Relaxed surfaces of CuVF6 (P-1)

Miller indices refer to the conventional cell with roughly a = 5.0 Å, b = 5.2 Å, c = 5.3 Å, alpha = 116.9°, beta = 90.0°, gamma = 117.5°. A slab's termination, or an adsorbate's site, needn't be the most stable one. Unless it was free, the lattice is the bulk crystal's, which may come from another functional.

A (010) slab (3 Cu, 18 F and 3 V atoms), relaxed in r2SCAN:
24
Lattice="4.8758 0 0 -0.0021 5.2116 0 0 0 25.5259" pbc="T T F"
F 0.699 5.005 7.292
F 4.081 3.228 8.448
F 3.443 0.61 8.497
V 0.117 4.827 8.91
Cu 2.575 2.212 9.023
F 0.994 1.223 9.409
F 1.65 3.826 9.387
F 4.426 4.637 10.6
F 3.289 2.024 11.102
F 1.806 0.237 12.279
F 1.152 2.814 12.299
V 2.683 1.828 12.763
Cu 0.244 4.434 12.763
F 4.214 0.841 13.227
F 3.56 3.419 13.247
F 2.077 1.632 14.424
F 0.938 4.23 14.926
F 4.372 2.433 16.117
F 3.714 5.042 16.138
Cu 2.791 1.444 16.503
V 0.371 4.041 16.616
F 1.923 3.046 17.029
F 1.285 0.428 17.078
F 4.665 3.863 18.234
